Relaxed point defects in PrTeI (Pmmn)

Each is one defect in a periodic cell, named by the atoms that it adds and removes. Nearby atoms may have rearranged, and its site needn't be the most stable one. Unless it was free, the lattice is the bulk crystal's, which may come from another functional.

One Te vacancy (I20Pr20Te19), relaxed in HSE06+D3(BJ):
59
Lattice="0 6.2407 -8.4727 0 0 -16.9455 -22.3204 0 0" pbc="T T T"
I -21.204 4.681 -20.503
I -16.867 4.681 -20.442
I -12.289 4.681 -20.442
I -7.799 4.681 -20.442
I -3.222 4.681 -20.442
Pr -14.571 4.681 -18.318
Pr -10.044 4.681 -18.276
Pr -5.517 4.681 -18.318
Pr -19.085 4.681 -18.248
Pr -1.003 4.681 -18.248
Te -18.933 1.568 -17.867
Te -1.155 1.568 -17.867
Te -14.526 1.564 -17.792
Te -10.044 1.561 -17.794
Te -5.562 1.564 -17.792
Te -16.808 4.681 -16.071
Te -12.319 4.681 -16.092
Te -7.769 4.681 -16.092
Te -3.281 4.681 -16.071
Pr -21.204 1.615 -15.789
Pr -16.755 1.559 -15.56
Pr -12.283 1.565 -15.581
Pr -7.805 1.565 -15.581
Pr -3.334 1.559 -15.56
I -19.064 1.617 -13.496
I -1.024 1.617 -13.496
I -14.517 1.539 -13.403
I -5.571 1.539 -13.403
I -10.044 1.559 -13.413
I -21.204 4.681 -12.001
I -16.76 4.681 -11.975
I -12.288 4.681 -11.978
I -7.801 4.681 -11.978
I -3.328 4.681 -11.975
Pr -18.991 4.681 -9.803
Pr -14.523 4.681 -9.805
Pr -10.044 4.681 -9.813
Pr -5.565 4.681 -9.805
Pr -1.098 4.681 -9.803
Te -18.933 1.553 -9.394
Te -1.155 1.553 -9.394
Te -14.526 1.556 -9.32
Te -10.044 1.56 -9.321
Te -5.562 1.556 -9.32
Te -16.763 4.681 -7.585
Te -12.281 4.681 -7.594
Te -7.807 4.681 -7.594
Te -3.326 4.681 -7.585
Te -21.204 4.681 -7.501
Pr -21.204 1.506 -7.316
Pr -16.755 1.561 -7.088
Pr -12.283 1.555 -7.108
Pr -7.805 1.555 -7.108
Pr -3.334 1.561 -7.088
I -19.064 1.503 -5.024
I -1.024 1.503 -5.024
I -14.517 1.581 -4.93
I -10.044 1.562 -4.94
I -5.571 1.581 -4.93

Ca in place of one Pr atom (CaI16Pr15Te16, charge +1), relaxed in r2SCAN+rVV10:
48
Lattice="0 -12.6212 0 9.0717 -6.3106 -8.7512 9.0717 -6.3106 8.7512" pbc="T T T"
Pr 10.153 -10.986 -7.445
Ca 10.472 -17.631 -7.005
I 7.892 -11.264 -5.307
I 12.4 -11.307 -5.33
I 7.953 -17.421 -5.234
I 12.755 -17.274 -5.096
I 5.687 -14.28 -3.471
I 10.261 -14.252 -3.46
I 5.65 -7.983 -3.489
I 10.143 -7.915 -3.492
Pr 12.357 -20.409 -1.26
Pr 3.457 -14.339 -1.268
Pr 7.971 -14.235 -1.292
Pr 12.524 -14.088 -1.259
Pr 3.39 -8.152 -1.347
Pr 7.898 -7.93 -1.27
Te 7.917 -17.394 -0.992
Te 12.46 -17.255 -0.971
Te 17.011 -17.171 -0.987
Te 7.98 -11.08 -0.984
Te 12.574 -10.945 -0.931
Te 3.274 -4.933 -0.942
Te 3.374 -11.228 -0.822
Te 0.687 -8.445 0.638
Te 14.786 -20.298 0.771
Te 5.588 -7.99 0.947
Te 5.707 -14.307 0.973
Te 10.238 -14.173 0.969
Te 14.853 -13.988 0.963
Te 10.152 -7.866 1.004
Te 1.168 -1.669 1.031
Pr 5.632 -4.843 1.233
Pr 10.171 -17.319 1.266
Pr 14.682 -17.166 1.296
Pr 5.714 -11.153 1.283
Pr 10.236 -11.026 1.265
Pr 14.792 -10.779 1.384
I 7.9 -17.327 3.453
I 12.443 -17.331 3.47
I 7.994 -11.077 3.503
I 12.496 -10.95 3.481
I 5.38 -14.413 5.102
I 10.268 -14.092 5.16
I 10.244 -7.742 5.31
I 5.797 -7.69 5.355
Pr 7.713 -13.843 6.97
Pr 8.037 -7.806 7.511
Te 8.347 -16.797 8.012

Ca in place of one Pr atom (CaI32Pr31Te32, charge -1), relaxed in r2SCAN+rVV10:
96
Lattice="0 0 17.5024 -9.0717 12.6212 8.7512 -9.0717 -12.6212 8.7512" pbc="T T T"
I -3.404 -1.576 5.324
I -3.405 4.728 5.324
Pr -5.672 -1.592 7.519
Pr -5.672 4.739 7.519
Te -5.662 -4.74 7.757
Te -5.668 1.574 7.756
Te -1.132 1.575 7.757
Te -7.937 -7.884 9.779
Te -7.937 -1.581 9.767
Te -3.397 -1.58 9.767
Te -7.937 4.731 9.767
Te -3.396 4.726 9.766
Te -7.937 11.031 9.781
Ca -7.94 -11.047 10.029
Pr -7.937 -4.775 10.004
Pr -3.408 -4.743 10.01
Pr -7.937 1.574 10.006
Pr -3.401 1.572 10.008
Pr -7.938 7.923 10.005
I -10.181 -11.041 12.188
I -10.207 -4.712 12.204
I -5.667 -4.714 12.204
I -10.204 1.574 12.2
I -5.67 1.574 12.199
I -1.134 1.573 12.194
I -10.207 7.863 12.205
I -5.667 7.863 12.205
I -7.937 -7.891 14.073
I -12.475 -1.595 14.088
I -7.936 -1.579 14.088
I -3.399 -1.595 14.088
I -12.475 4.745 14.087
I -7.939 4.73 14.086
I -7.939 11.039 14.073
Pr -10.204 -7.89 16.256
Pr -5.67 -7.887 16.257
Pr -10.216 -1.568 16.273
Pr -5.657 -1.566 16.274
Pr -14.764 -1.547 16.3
Pr -1.11 -1.543 16.301
Pr -14.762 4.693 16.301
Pr -10.216 4.719 16.274
Pr -5.657 4.722 16.271
Pr -10.204 11.04 16.257
Te -14.734 -4.734 16.507
Te -10.203 -4.736 16.512
Te -5.671 -4.733 16.512
Te -14.742 1.573 16.512
Te -10.209 1.574 16.528
Te -5.667 1.577 16.526
Te -1.134 1.576 16.51
Te -10.204 7.885 16.512
Te -5.671 7.888 16.511
Te -7.937 -7.891 18.514
Te -12.465 -1.589 18.531
Te -7.936 -1.583 18.524
Te -3.407 -1.584 18.534
Te -12.467 4.734 18.535
Te -7.936 4.734 18.523
Te -3.406 4.74 18.53
Te -7.937 11.041 18.514
Pr -12.479 -4.734 18.761
Pr -7.937 -4.733 18.764
Pr -12.544 1.572 18.784
Pr -7.937 1.575 18.774
Pr -3.332 1.578 18.781
Pr -7.937 7.883 18.763
I -14.77 1.556 20.941
I -10.21 1.573 20.949
I -5.663 1.577 20.948
I -10.204 -4.745 20.953
I -5.669 -4.745 20.954
I -10.204 7.892 20.954
I -12.47 -7.877 22.836
I -7.936 -7.881 22.833
I -12.471 -1.581 22.827
I -7.937 -1.573 22.825
I -12.472 4.726 22.827
I -7.938 4.727 22.825
I -7.938 11.029 22.833
Pr -10.182 -7.924 25.048
Pr -14.742 -1.578 25.007
Pr -10.202 -1.588 25.022
Pr -10.203 4.743 25.022
Te -10.211 -4.738 25.258
Te -14.742 1.577 25.259
Te -10.207 1.577 25.259
Te -10.213 7.89 25.258
Te -12.478 -1.574 27.268
Te -12.478 4.73 27.269
Pr -12.465 -4.737 27.51
Pr -17.008 1.574 27.513
Pr -12.472 1.577 27.511
Pr -12.466 7.892 27.512
I -14.741 -4.728 29.703
I -14.738 1.572 29.698

One interstitial H atom (HI16Pr16Te16, charge +1), loosely relaxed in r2SCAN+rVV10:
49
Lattice="0 -12.6212 0 9.0717 -6.3106 -8.7512 9.0717 -6.3106 8.7512" pbc="T T T"
Pr 10.228 -17.355 -7.456
Pr 10.229 -11.067 -7.451
I 7.944 -17.334 -5.275
I 12.537 -17.343 -5.303
I 7.934 -11.078 -5.281
I 12.546 -11.074 -5.309
I 5.484 -14.2 -3.585
I 5.636 -7.889 -3.515
I 10.255 -7.904 -3.528
I 10.243 -14.179 -3.428
Pr 7.715 -14.206 -1.48
Pr 12.529 -20.524 -1.353
Pr 12.698 -14.208 -1.39
Pr 7.933 -7.899 -1.403
Pr 3.317 -14.208 -1.26
Pr 3.403 -7.898 -1.278
Te 7.976 -17.337 -1.056
Te 17.026 -23.679 -0.962
Te 17.034 -17.368 -0.97
Te 12.495 -17.348 -1.014
Te 3.388 -11.052 -1.004
Te 7.977 -11.075 -1.042
Te 12.49 -11.072 -0.995
Te 3.382 -4.739 -1.005
H 10.187 -14.184 -0.764
Te 5.674 -14.204 0.909
Te 5.733 -7.893 0.917
Te 10.206 -7.896 0.894
Te 14.723 -20.522 0.97
Te 10.188 -14.204 0.97
Te 14.755 -14.212 0.982
Te 1.169 -7.901 1.006
Te 1.152 -1.59 1.049
Pr 10.216 -17.467 1.217
Pr 5.686 -11.04 1.211
Pr 10.211 -10.944 1.238
Pr 5.689 -4.747 1.2
Pr 14.759 -17.378 1.265
Pr 14.757 -11.046 1.28
I 7.97 -17.252 3.391
I 12.434 -17.247 3.411
I 12.431 -11.164 3.427
I 7.962 -11.139 3.408
I 5.832 -7.894 5.219
I 5.74 -14.211 5.267
I 10.201 -14.194 5.281
I 10.179 -7.874 5.254
Pr 7.965 -14.215 7.508
Pr 8.007 -7.903 7.531

One interstitial H atom (HI16Pr16Te16, charge -1), relaxed in r2SCAN+rVV10:
49
Lattice="0 -12.6212 0 9.0717 -6.3106 -8.7512 9.0717 -6.3106 8.7512" pbc="T T T"
Pr 10.195 -17.319 -7.522
Pr 10.128 -11 -7.476
I 12.469 -17.341 -5.357
I 7.765 -11.122 -5.413
I 7.961 -17.273 -5.298
I 12.472 -11.066 -5.34
I 10.149 -8.023 -3.507
I 5.679 -14.214 -3.429
I 5.655 -7.864 -3.437
I 14.588 -14.197 -3.286
I 10.358 -14.143 -3.285
Te 12.476 -17.527 -1.416
Pr 12.468 -20.61 -1.331
Pr 7.963 -14.152 -1.282
Pr 7.952 -7.821 -1.259
Pr 3.4 -14.185 -1.249
Pr 3.399 -7.842 -1.234
Te 17.017 -23.607 -1.021
Te 7.992 -17.302 -1.001
Te 16.941 -17.299 -0.993
Te 12.472 -11.147 -0.963
Te 3.403 -11.011 -1.012
Te 7.926 -10.986 -1.017
Te 3.403 -4.702 -0.948
Pr 12.472 -14.379 -0.827
Te 14.707 -20.444 0.941
Te 10.231 -7.819 0.945
H 12.47 -15.934 0.953
Te 5.663 -14.165 0.985
Te 1.116 -7.85 1.001
Te 5.682 -7.852 1.006
Te 1.13 -1.542 0.98
Pr 10.477 -17.196 1.133
Pr 14.456 -17.206 1.145
Te 9.98 -14.086 1.137
Te 14.967 -14.092 1.134
Pr 5.679 -11.011 1.233
Pr 10.198 -10.942 1.248
Pr 14.746 -10.946 1.25
Pr 5.747 -4.693 1.281
I 8.111 -17.375 3.345
I 12.472 -11.002 3.448
I 12.456 -17.724 3.508
I 7.909 -10.967 3.454
I 5.72 -14.34 5.248
I 10.22 -14.171 5.313
I 10.199 -7.947 5.316
Pr 7.917 -14.13 7.489
Pr 7.911 -7.839 7.459

One interstitial H atom (HI16Pr16Te16, charge -2, atomic moments summing to 0.4 μB), relaxed in r2SCAN+rVV10:
49
Lattice="0 -12.6212 0 9.0717 -6.3106 -8.7512 9.0717 -6.3106 8.7512" pbc="T T T"
Pr 10.176 -17.321 -7.561
Pr 10.106 -11.005 -7.526
I 12.462 -17.336 -5.382
I 7.789 -11.119 -5.43
I 12.459 -11.068 -5.373
I 7.96 -17.262 -5.334
I 10.168 -8.004 -3.48
I 5.687 -14.209 -3.403
I 5.66 -7.858 -3.415
I 14.599 -14.179 -3.278
I 10.358 -14.141 -3.271
Te 12.469 -17.532 -1.433
Pr 12.487 -20.601 -1.264
Pr 3.396 -14.175 -1.229
Pr 7.991 -14.154 -1.244
Pr 3.396 -7.836 -1.215
Pr 7.975 -7.82 -1.239
Te 17.008 -23.616 -1.062
Te 7.981 -17.3 -1.024
Te 16.938 -17.308 -1.045
Te 12.463 -11.146 -1.005
Te 3.402 -11.005 -1.037
Te 7.914 -10.988 -1.046
Te 3.404 -4.696 -0.975
Pr 12.502 -14.392 -0.787
H 12.461 -15.944 0.932
Te 14.728 -20.447 1.009
Te 5.665 -14.161 1.007
Te 1.132 -7.855 1.028
Te 5.683 -7.846 1.015
Te 10.219 -7.827 0.993
Te 1.148 -1.546 1.02
Pr 10.476 -17.203 1.087
Pr 14.467 -17.208 1.083
Te 9.983 -14.096 1.195
Te 14.976 -14.094 1.227
Pr 5.675 -11.003 1.215
Pr 10.208 -10.961 1.192
Pr 14.731 -10.97 1.183
Pr 5.74 -4.687 1.261
I 8.091 -17.391 3.324
I 7.911 -10.959 3.423
I 12.471 -10.988 3.413
I 12.458 -17.695 3.482
I 5.714 -14.335 5.265
I 10.21 -14.175 5.336
I 10.18 -7.947 5.351
Pr 7.903 -14.138 7.533
Pr 7.886 -7.853 7.53

One interstitial P atom (I16PPr16Te16, charge -1), loosely relaxed in r2SCAN+rVV10:
49
Lattice="0 -12.6212 0 9.0717 -6.3106 -8.7512 9.0717 -6.3106 8.7512" pbc="T T T"
Pr 10.236 -10.985 -7.561
Pr 10.32 -17.318 -7.441
I 12.516 -11.006 -5.366
I 7.976 -17.35 -5.268
I 7.968 -11.05 -5.338
I 12.483 -18.206 -5.117
I 5.698 -14.168 -3.472
I 5.675 -7.854 -3.475
I 10.207 -14.102 -3.405
I 10.236 -8.194 -3.396
Pr 3.409 -14.138 -1.285
Pr 7.943 -7.792 -1.292
Pr 12.498 -20.478 -1.212
Pr 12.472 -14.133 -1.24
Pr 7.924 -14.048 -1.243
Pr 3.438 -7.868 -1.237
Te 8 -17.238 -1.052
Te 3.398 -11.026 -1.124
Te 3.415 -4.689 -1.073
Te 16.999 -23.631 -0.966
Te 12.486 -17.31 -1.001
Te 16.989 -17.324 -1.021
Te 12.473 -10.998 -0.925
Te 7.838 -10.921 -0.919
Te 5.756 -7.71 0.934
Te 14.762 -20.476 1.039
Te 14.746 -14.166 1.014
Te 5.659 -14.093 0.963
Te 10.199 -14.116 1.015
Te 1.194 -7.805 1.004
Te 10.198 -7.805 0.995
Te 1.134 -1.572 0.959
Pr 10.2 -17.271 1.243
Pr 5.689 -4.599 1.171
Pr 14.763 -17.316 1.25
Pr 10.124 -10.959 1.282
Pr 14.777 -11.013 1.31
Pr 5.414 -10.845 1.391
P 3.165 -9.528 2.638
I 7.925 -17.293 3.419
I 12.473 -17.31 3.427
I 12.442 -10.981 3.446
I 7.86 -10.998 3.464
I 10.218 -14.13 5.324
I 5.657 -7.834 5.319
I 10.18 -7.844 5.284
I 5.753 -14.239 5.395
Pr 7.94 -7.845 7.497
Pr 8.01 -14.204 7.571

One interstitial P atom (I16PPr16Te16, charge +1), loosely relaxed in r2SCAN+rVV10:
49
Lattice="0 -12.6212 0 9.0717 -6.3106 -8.7512 9.0717 -6.3106 8.7512" pbc="T T T"
Pr 10.214 -10.723 -7.362
I 8.103 -17.322 -5.31
I 12.503 -18.021 -5.21
I 12.463 -11.156 -5.2
I 7.915 -11.083 -5.24
I 5.718 -14.256 -3.51
I 5.652 -7.782 -3.482
I 10.251 -14.271 -3.428
I 10.241 -8.129 -3.428
Pr 3.406 -14.193 -1.382
Pr 7.987 -7.899 -1.388
Pr 7.946 -14.175 -1.297
Pr 3.398 -7.881 -1.327
Pr 12.472 -20.527 -1.15
Pr 12.477 -14.191 -1.196
Te 3.418 -11.025 -1.191
Te 12.467 -17.371 -0.96
Te 17.109 -23.608 -0.918
Te 7.832 -17.375 -0.899
Te 17.095 -17.342 -0.908
Te 7.847 -11.004 -0.939
Te 12.496 -11.046 -0.896
Te 3.401 -4.705 -0.869
Te 5.645 -14.065 0.919
Te 1.175 -1.406 0.929
Te 14.828 -20.499 0.998
Te 10.159 -14.2 1.006
Te 14.783 -14.186 1.016
Te 10.095 -7.889 0.989
Te 1.189 -7.662 1.059
Te 5.548 -7.718 1.123
Pr 10.184 -17.349 1.286
Pr 14.756 -17.337 1.278
Pr 10.149 -11.051 1.315
Pr 14.819 -11.04 1.341
Pr 1.365 -10.874 1.274
Pr 5.479 -10.937 1.266
Pr 5.643 -4.45 1.401
P 3.344 -8.6 2.05
I 12.47 -17.351 3.448
I 7.809 -11.047 3.428
I 7.942 -17.418 3.52
I 12.469 -10.981 3.459
I 5.653 -14.314 5.334
I 10.215 -14.065 5.277
I 5.637 -7.99 5.332
I 10.163 -7.925 5.25
Pr 7.895 -14.193 7.395
Pr 7.937 -7.834 7.47

One interstitial P atom (I16PPr16Te16, charge +3), loosely relaxed in r2SCAN+rVV10:
49
Lattice="0 -12.6212 0 9.0717 -6.3106 -8.7512 9.0717 -6.3106 8.7512" pbc="T T T"
Pr 10.148 -17.448 -7.552
Pr 10.144 -10.926 -7.55
I 8.023 -17.36 -5.257
I 12.472 -17 -5.338
I 12.475 -11.394 -5.335
I 8.002 -11.066 -5.278
I 5.715 -14.213 -3.541
I 10.421 -7.972 -3.547
I 10.292 -14.146 -3.402
I 5.689 -7.888 -3.432
Pr 8.16 -7.897 -1.517
Pr 3.399 -14.2 -1.443
Pr 3.396 -7.888 -1.359
Pr 7.942 -14.214 -1.334
Pr 12.47 -20.511 -1.08
Pr 12.467 -14.201 -1.077
Te 17.008 -23.614 -0.987
Te 7.942 -17.402 -0.981
Te 17.009 -17.392 -0.996
Te 3.405 -11.03 -0.978
Te 7.944 -11.013 -0.996
Te 3.404 -4.747 -0.973
Te 12.458 -17.362 -0.912
Te 12.486 -11.04 -0.911
Te 5.623 -14.207 0.912
Te 1.171 -1.57 0.917
Te 14.873 -20.507 0.999
Te 10.101 -14.208 1.019
Te 14.837 -14.193 1.016
Te 10.069 -7.896 1.002
Pr 5.738 -11.164 1.196
Te 5.456 -7.898 1.243
Pr 5.735 -4.637 1.205
Pr 14.743 -17.341 1.336
Pr 10.208 -11.06 1.342
Te 1.35 -7.878 1.253
Pr 10.203 -17.353 1.363
Pr 14.749 -11.047 1.358
P 3.411 -7.891 2.799
I 7.855 -17.387 3.497
I 12.482 -17.328 3.518
I 12.47 -11.072 3.52
I 7.87 -11.018 3.476
I 5.454 -14.124 5.204
I 10.158 -7.869 5.211
I 10.181 -14.19 5.311
I 5.582 -7.939 5.348
Pr 7.714 -14.194 7.236
Pr 7.932 -7.878 7.425

One interstitial P atom (I16PPr16Te16, atomic moments summing to 0.5 μB), loosely relaxed in r2SCAN+rVV10:
49
Lattice="0 -12.6212 0 9.0717 -6.3106 -8.7512 9.0717 -6.3106 8.7512" pbc="T T T"
Te 9.963 -14.019 -7.62
Pr 10.206 -10.793 -7.422
I 8.081 -17.351 -5.314
I 12.475 -11.121 -5.256
I 7.911 -11.026 -5.257
I 12.502 -18.013 -5.249
I 5.706 -14.269 -3.484
I 10.25 -14.253 -3.426
I 10.21 -8.088 -3.42
I 5.574 -7.822 -3.368
Pr 3.401 -14.198 -1.328
Pr 7.945 -14.158 -1.277
Pr 7.934 -7.873 -1.334
Pr 12.463 -20.517 -1.187
Pr 12.477 -14.18 -1.202
Te 3.417 -11.077 -1.198
Te 12.472 -17.356 -0.976
Te 7.906 -17.333 -0.954
Te 17.049 -17.319 -0.954
Pr 3.385 -7.906 -1.049
Te 17.103 -23.615 -0.929
Te 7.867 -11.008 -0.949
Te 12.495 -11.039 -0.917
Te 3.399 -4.725 -0.907
Te 5.66 -14.113 0.942
Te 14.789 -20.492 0.988
Te 10.179 -14.185 1.016
Te 14.77 -14.177 1.023
Te 10.151 -7.876 0.996
Te 1.158 -1.44 0.956
Te 5.849 -7.783 1.148
Pr 10.199 -17.341 1.273
Pr 14.754 -17.333 1.267
Pr 10.156 -11.033 1.299
Pr 14.818 -11.026 1.32
Pr 1.368 -10.85 1.274
Pr 5.486 -10.935 1.252
Pr 5.668 -4.552 1.324
P 3.291 -8.47 1.837
I 12.475 -17.347 3.444
I 7.829 -11.092 3.421
I 12.473 -11.008 3.446
I 7.956 -17.35 3.496
I 5.654 -14.312 5.322
I 5.643 -7.952 5.333
I 10.172 -7.942 5.267
I 10.29 -14.099 5.374
Pr 7.916 -14.183 7.396
Pr 7.94 -7.826 7.486

One interstitial P atom (I16PPr16Te16, charge +2, atomic moments summing to 0.5 μB), loosely relaxed in r2SCAN+rVV10:
49
Lattice="0 -12.6212 0 9.0717 -6.3106 -8.7512 9.0717 -6.3106 8.7512" pbc="T T T"
Pr 10.292 -17.265 -7.4
Pr 10.209 -10.752 -7.362
I 12.552 -17.752 -5.201
I 8.015 -17.322 -5.242
I 12.463 -11.238 -5.207
I 7.95 -11.124 -5.226
I 10.265 -14.314 -3.453
I 5.692 -14.193 -3.495
I 10.309 -8.077 -3.481
I 5.711 -7.839 -3.526
Pr 3.374 -7.777 -1.508
Pr 3.407 -14.121 -1.365
Pr 8.06 -7.897 -1.438
Pr 7.959 -14.209 -1.326
Pr 12.481 -14.209 -1.19
Pr 12.468 -20.52 -1.124
Te 7.908 -11.016 -0.968
Te 3.418 -10.924 -0.976
Te 17.098 -23.615 -0.911
Te 7.841 -17.399 -0.89
Te 12.464 -17.376 -0.916
Te 17.093 -17.368 -0.898
Te 12.507 -11.055 -0.923
Te 3.394 -4.661 -0.883
Te 5.67 -14.116 0.928
Te 14.837 -20.51 0.995
Te 10.153 -14.208 0.99
Te 14.795 -14.197 1.007
Te 10.087 -7.897 0.99
Te 5.462 -7.795 1.049
Te 1.172 -7.699 0.96
Te 1.161 -1.429 0.951
Pr 10.185 -17.354 1.33
Pr 14.759 -17.345 1.318
Pr 5.685 -11.05 1.288
Pr 10.207 -11.063 1.302
Pr 14.787 -11.051 1.333
Pr 5.649 -4.509 1.391
P 3.27 -8.388 2.191
I 7.905 -17.458 3.536
I 12.47 -17.349 3.495
I 7.914 -10.989 3.472
I 12.48 -10.989 3.484
I 10.132 -14.141 5.202
I 5.568 -14.242 5.27
I 5.63 -8.031 5.312
I 10.192 -7.873 5.265
Pr 7.807 -14.208 7.325
Pr 7.929 -7.861 7.449

One interstitial Na atom (I32NaPr32Te32, charge +1), relaxed in r2SCAN+rVV10:
97
Lattice="0 0 17.5024 -9.0717 12.6212 8.7512 -9.0717 -12.6212 8.7512" pbc="T T T"
I -3.397 -1.569 5.303
Pr -5.671 -7.886 7.434
Pr -5.67 -1.567 7.478
Pr -1.126 -1.562 7.484
Pr -5.668 4.732 7.488
Te -5.67 -4.732 7.738
Te -5.669 1.58 7.754
Te -5.669 7.886 7.753
Te -7.943 -7.888 9.728
Te -7.938 -1.574 9.744
Te -3.401 -1.574 9.744
Te -7.937 11.04 9.74
Te -7.909 4.733 9.779
Te -3.426 4.732 9.778
Pr -7.974 -11.08 9.938
Pr -7.976 -4.697 9.946
Pr -7.932 1.576 10.012
Pr -3.407 1.576 10.012
Pr -7.932 7.888 10.012
Na -5.671 -7.889 11.958
I -10.188 -11.025 12.174
I -10.192 -4.748 12.179
I -5.671 -4.741 12.174
I -10.193 1.566 12.204
I -5.669 1.57 12.199
I -1.145 1.566 12.203
I -10.193 7.902 12.204
I -12.454 4.731 14.046
I -7.93 4.739 14.044
I -3.415 4.738 14.04
I -12.458 -7.89 14.066
I -7.923 -7.873 14.127
I -12.468 -1.589 14.052
I -7.927 -1.595 14.053
I -3.411 -1.593 14.053
Pr -14.741 -1.589 16.225
Pr -10.196 -1.591 16.232
Pr -10.171 4.735 16.222
Pr -5.671 4.736 16.244
Pr -10.249 -7.888 16.306
Pr -5.668 -1.577 16.253
Pr -5.667 -7.886 16.41
Te -10.204 -11.038 16.51
Te -10.204 -4.737 16.512
Te -5.669 -4.737 16.523
Te -14.741 1.579 16.481
Te -10.187 1.577 16.469
Te -5.67 1.58 16.489
Te -1.152 1.577 16.467
Te -10.19 7.89 16.473
Te -5.671 7.891 16.494
Te -12.473 -1.582 18.491
Te -7.941 -1.573 18.5
Te -3.396 -1.573 18.5
Te -12.47 4.733 18.481
Te -7.939 4.734 18.497
Te -7.941 11.042 18.502
Te -7.977 -7.886 18.562
Pr -12.436 1.54 18.692
Pr -3.41 1.579 18.75
Pr -12.437 7.924 18.698
Pr -12.478 -4.734 18.763
Pr -7.943 -4.717 18.78
Pr -3.394 -4.717 18.781
Pr -7.927 1.579 18.751
Pr -7.929 7.889 18.753
I -14.741 -4.723 20.949
I -14.741 1.587 20.921
I -10.221 1.593 20.927
I -5.668 1.587 20.942
I -10.221 7.874 20.931
I -5.67 7.876 20.944
I -10.215 -4.72 20.955
I -5.669 -4.726 20.96
I -7.957 -7.89 22.796
I -17 -1.557 22.806
I -12.484 -1.556 22.806
I -7.943 -1.569 22.806
I -7.951 4.732 22.817
I -7.941 11.031 22.801
I -12.483 4.74 22.878
Pr -10.242 -7.886 24.969
Pr -14.742 -1.573 25.005
Pr -10.214 -1.562 24.986
Pr -10.212 11.03 24.983
Pr -10.159 4.734 25.058
Te -10.223 -4.731 25.224
Te -14.741 1.587 25.272
Te -10.206 1.583 25.262
Te -10.206 7.884 25.262
Te -12.472 -7.887 27.246
Te -12.47 -1.579 27.254
Te -12.429 4.735 27.314
Pr -12.484 -4.732 27.504
Pr -17.015 1.566 27.531
Pr -12.466 1.565 27.532
I -14.741 1.573 29.71

One interstitial Na atom (I32NaPr32Te32, charge -1), relaxed in r2SCAN+rVV10:
97
Lattice="0 0 17.5024 -9.0717 12.6212 8.7512 -9.0717 -12.6212 8.7512" pbc="T T T"
I -3.418 -1.541 5.289
Pr -5.705 -7.888 7.454
Pr -5.709 -1.568 7.464
Pr -1.178 -1.562 7.499
Pr -5.704 4.731 7.484
Te -5.671 -4.731 7.627
Te -5.667 1.577 7.665
Te -5.675 7.883 7.655
Te -7.992 -7.884 9.737
Te -7.988 -1.569 9.722
Te -7.975 11.042 9.719
Pr -7.981 -11.073 9.834
Te -3.466 -1.572 9.752
Te -7.948 4.735 9.769
Te -3.486 4.737 9.791
Pr -7.972 -4.697 9.851
Pr -7.935 1.576 9.926
Pr -3.409 1.575 9.926
Pr -7.946 7.893 9.911
Na -5.711 -7.914 11.976
I -10.205 -11.024 12.085
I -10.205 -4.755 12.096
I -5.693 -4.739 12.091
I -10.208 1.574 12.134
I -5.681 1.57 12.127
I -1.162 1.568 12.132
I -10.21 7.904 12.124
I -5.698 7.896 12.116
I -12.485 -1.613 14.03
I -7.958 -1.62 14.046
I -3.45 -1.608 14.044
I -3.447 4.749 14.047
I -12.465 -7.893 14.079
I -7.956 -7.894 14.136
I -12.477 4.735 14.053
I -7.951 4.739 14.057
I -7.973 11.081 14.052
Pr -14.772 -1.588 16.204
Pr -10.235 -1.594 16.235
Pr -1.182 -1.592 16.219
Pr -10.212 4.733 16.248
Pr -10.282 -7.89 16.346
Pr -5.712 -1.581 16.255
Pr -5.706 4.734 16.269
Te -10.205 -11.036 16.428
Pr -5.723 -7.887 16.428
Te -10.214 -4.742 16.434
Te -14.748 1.574 16.369
Te -10.182 1.572 16.376
Te -5.687 1.574 16.417
Te -1.177 1.573 16.376
Te -10.176 7.892 16.378
Te -5.679 7.892 16.416
Te -5.686 -4.739 16.451
Te -12.527 -1.577 18.485
Te -7.982 -1.573 18.508
Te -3.43 -1.571 18.498
Te -12.518 4.733 18.5
Te -7.978 4.734 18.524
Te -3.431 4.738 18.511
Te -7.987 11.042 18.514
Te -8.017 -7.885 18.6
Pr -12.456 1.549 18.585
Pr -12.447 7.92 18.591
Pr -7.953 -11.056 18.697
Pr -12.496 -4.725 18.677
Pr -7.968 -4.717 18.706
Pr -3.406 -4.713 18.696
Pr -7.953 1.578 18.675
Pr -3.425 1.58 18.668
Pr -7.943 7.89 18.671
I -14.781 1.558 20.83
I -10.265 1.602 20.844
I -10.251 7.859 20.845
I -10.251 -4.715 20.888
I -5.685 -4.721 20.885
I -5.688 1.593 20.866
I -5.686 7.866 20.867
I -7.977 -7.879 22.797
I -12.532 -1.551 22.79
I -7.974 -1.549 22.785
I -7.987 4.73 22.809
I -7.978 11.019 22.78
I -12.523 4.725 22.886
Pr -10.276 -7.885 24.978
Pr -14.797 -1.571 25.004
Pr -10.261 -1.561 24.962
Te -10.24 -4.728 25.137
Pr -10.205 4.734 25.057
Te -14.745 1.587 25.199
Te -10.21 1.582 25.177
Te -10.221 7.883 25.165
Te -12.508 -1.576 27.242
Te -12.472 4.736 27.319
Pr -12.489 -4.73 27.422
Pr -12.467 1.564 27.451
I -14.754 1.571 29.637
